Relaxed surfaces of O10Mg11LiF4K (P-3m1)

Miller indices refer to the conventional cell with roughly a = 6.0 Å, c = 18.3 Å. A slab's termination, or an adsorbate's site, needn't be the most stable one. Unless it was free, the lattice is the bulk crystal's, which may come from another functional.

A (0001) slab (8 F, 2 K, 2 Li, 22 Mg and 20 O atoms), relaxed in r2SCAN:
54
Lattice="5.954 0 0 -2.977 5.1563 0 0 0 33.5809" pbc="T T F"
K 0 3.438 8.03
F 0 0 9.648
F 2.977 0.067 9.66
F 1.547 2.545 9.66
F 4.407 2.545 9.66
Mg 1.485 0.858 10.772
Mg 4.469 0.858 10.772
Mg 2.977 3.441 10.772
Li 0 3.438 10.988
O 0 1.69 11.94
O 2.977 1.719 11.922
O -1.513 4.311 11.94
O 1.513 4.311 11.94
Mg -1.479 2.584 13.146
Mg 1.479 2.584 13.146
Mg 0 5.145 13.146
Mg 0 0 13.165
O 1.492 0.861 14.366
O 4.462 0.861 14.366
O 0 3.438 14.359
O 2.977 3.434 14.366
Mg 0 1.719 15.579
Mg 2.977 1.719 15.573
Mg -1.488 4.297 15.579
Mg 1.488 4.297 15.579
O 0 0 16.79
O 2.977 0 16.79
O -1.488 2.578 16.79
O 1.488 2.578 16.79
Mg 1.489 0.859 18.002
Mg 4.465 0.859 18.002
Mg 0 3.438 18.008
Mg 2.977 3.437 18.002
O 0 1.723 19.215
O 2.977 1.719 19.222
O -1.485 4.295 19.215
O 1.485 4.295 19.215
Mg 0 0 20.416
Mg 2.977 0.011 20.435
Mg 1.498 2.572 20.435
Mg 4.456 2.572 20.435
O 1.464 0.845 21.641
O 4.49 0.845 21.641
O 2.977 3.466 21.641
O 0 3.438 21.659
Li 2.977 1.719 22.593
Mg 0 1.715 22.809
Mg -1.492 4.299 22.809
Mg 1.492 4.299 22.809
F 0 0 23.933
F -1.43 2.612 23.921
F 1.43 2.612 23.921
F 0 5.089 23.921
K 2.977 1.719 25.551
